Relaxed surfaces of Ta4N5 (I4/m)

Miller indices refer to the conventional cell with roughly a = 6.8 Å, c = 4.3 Å. A slab's termination, or an adsorbate's site, needn't be the most stable one. Unless it was free, the lattice is the bulk crystal's, which may come from another functional.

A (001) slab with H added as an adsorbate (1 H, 20 N and 16 Ta atoms), relaxed in RPBE with the first 18 atoms held:
37
Lattice="6.9229 0 0 0 6.9229 0 0 0 21.3649" pbc="T T F"
N 3.461 3.461 5.986
N 4.746 0.678 6.103
N 0.678 2.177 6.103
N 6.244 4.746 6.103
N 2.177 6.244 6.103
Ta 2.629 1.39 6.317
Ta 5.533 2.629 6.317
Ta 1.39 4.294 6.317
Ta 4.294 5.533 6.317
Ta 4.977 0.694 8.303
Ta 0.694 1.946 8.303
Ta 6.229 4.977 8.303
Ta 1.946 6.229 8.303
N 0 0 8.373
N 2.825 1.329 8.355
N 5.594 2.825 8.355
N 1.329 4.098 8.355
N 4.098 5.594 8.355
N 4.777 0.622 10.528
Ta 2.713 1.514 10.489
N 0.648 2.103 10.494
Ta 5.469 2.737 10.543
N 3.476 3.427 10.495
N 6.286 4.771 10.509
N 2.127 6.27 10.511
Ta 1.511 4.132 10.58
Ta 4.142 5.367 10.58
Ta 4.946 0.759 12.533
Ta 2.064 6.098 12.544
Ta 6.081 4.843 12.551
N 2.76 1.253 12.655
N 5.652 2.736 12.716
Ta 0.872 2.188 12.764
N 1.304 4.173 12.81
N 4.128 5.632 12.764
N 6.872 6.836 12.822
H 0.827 2.068 14.573

A (001) slab with H added as an adsorbate (1 H, 20 N and 16 Ta atoms), relaxed in RPBE with the first 18 atoms held:
37
Lattice="6.9229 0 0 0 6.9229 0 0 0 21.3649" pbc="T T F"
N 3.461 3.461 5.986
N 4.746 0.678 6.103
N 0.678 2.177 6.103
N 6.244 4.746 6.103
N 2.177 6.244 6.103
Ta 2.629 1.39 6.317
Ta 5.533 2.629 6.317
Ta 1.39 4.294 6.317
Ta 4.294 5.533 6.317
Ta 4.977 0.694 8.303
Ta 0.694 1.946 8.303
Ta 6.229 4.977 8.303
Ta 1.946 6.229 8.303
N 0 0 8.373
N 2.825 1.329 8.355
N 5.594 2.825 8.355
N 1.329 4.098 8.355
N 4.098 5.594 8.355
N 4.799 0.634 10.512
N 0.633 2.123 10.511
N 3.461 3.462 10.462
N 6.289 4.799 10.512
N 2.123 6.289 10.512
Ta 2.762 1.507 10.554
Ta 5.415 2.763 10.555
Ta 1.506 4.16 10.555
Ta 4.16 5.415 10.556
Ta 4.753 0.861 12.555
Ta 0.862 2.17 12.554
Ta 6.063 4.751 12.554
Ta 2.171 6.062 12.554
N 2.753 1.288 12.792
N 5.632 2.752 12.793
N 1.288 4.172 12.795
N 4.172 5.634 12.795
N 6.92 6.92 13.115
H 6.918 6.916 14.146

A (001) slab with S added as an adsorbate (20 N, 1 S and 16 Ta atoms), relaxed in RPBE with the first 18 atoms held:
37
Lattice="6.9229 0 0 0 6.9229 0 0 0 21.3649" pbc="T T F"
N 3.461 3.461 5.986
N 4.746 0.678 6.103
N 0.678 2.177 6.103
N 6.244 4.746 6.103
N 2.177 6.244 6.103
Ta 2.629 1.39 6.317
Ta 5.533 2.629 6.317
Ta 1.39 4.294 6.317
Ta 4.294 5.533 6.317
Ta 4.977 0.694 8.303
Ta 0.694 1.946 8.303
Ta 6.229 4.977 8.303
Ta 1.946 6.229 8.303
N 0 0 8.373
N 2.825 1.329 8.355
N 5.594 2.825 8.355
N 1.329 4.098 8.355
N 4.098 5.594 8.355
Ta 2.664 1.529 10.481
N 0.639 2.163 10.513
N 3.442 3.43 10.506
Ta 1.475 4.157 10.453
N 6.26 4.815 10.499
N 2.074 6.274 10.526
N 4.744 0.643 10.552
Ta 5.46 2.769 10.551
Ta 4.121 5.373 10.594
Ta 4.948 0.76 12.544
Ta 6.066 4.842 12.543
Ta 2.06 6.163 12.538
N 2.724 1.268 12.607
N 1.243 4.202 12.621
N 5.644 2.753 12.697
N 4.094 5.654 12.778
N 6.864 6.906 12.845
Ta 0.776 2.128 13.13
S 0.877 2.201 15.32

A (001) slab (20 N and 16 Ta atoms), relaxed in RPBE with the first 18 atoms held:
36
Lattice="6.9229 0 0 0 6.9229 0 0 0 21.3649" pbc="T T F"
N 3.461 3.461 5.986
N 4.746 0.678 6.103
N 0.678 2.177 6.103
N 6.244 4.746 6.103
N 2.177 6.244 6.103
Ta 2.629 1.39 6.317
Ta 5.533 2.629 6.317
Ta 1.39 4.294 6.317
Ta 4.294 5.533 6.317
Ta 4.977 0.694 8.303
Ta 0.694 1.946 8.303
Ta 6.229 4.977 8.303
Ta 1.946 6.229 8.303
N 0 0 8.373
N 2.825 1.329 8.355
N 5.594 2.825 8.355
N 1.329 4.098 8.355
N 4.098 5.594 8.355
N 4.791 0.636 10.513
N 0.637 2.131 10.506
N 3.462 3.462 10.491
N 6.285 4.791 10.507
N 2.135 6.288 10.514
Ta 2.767 1.519 10.561
Ta 5.409 2.769 10.562
Ta 1.514 4.155 10.565
Ta 4.156 5.403 10.56
Ta 4.868 0.824 12.547
Ta 0.832 2.081 12.547
Ta 6.094 4.841 12.546
Ta 2.059 6.096 12.549
N 2.785 1.276 12.755
N 5.634 2.783 12.767
N 1.291 4.137 12.77
N 4.142 5.645 12.753
N 0 6.921 12.879
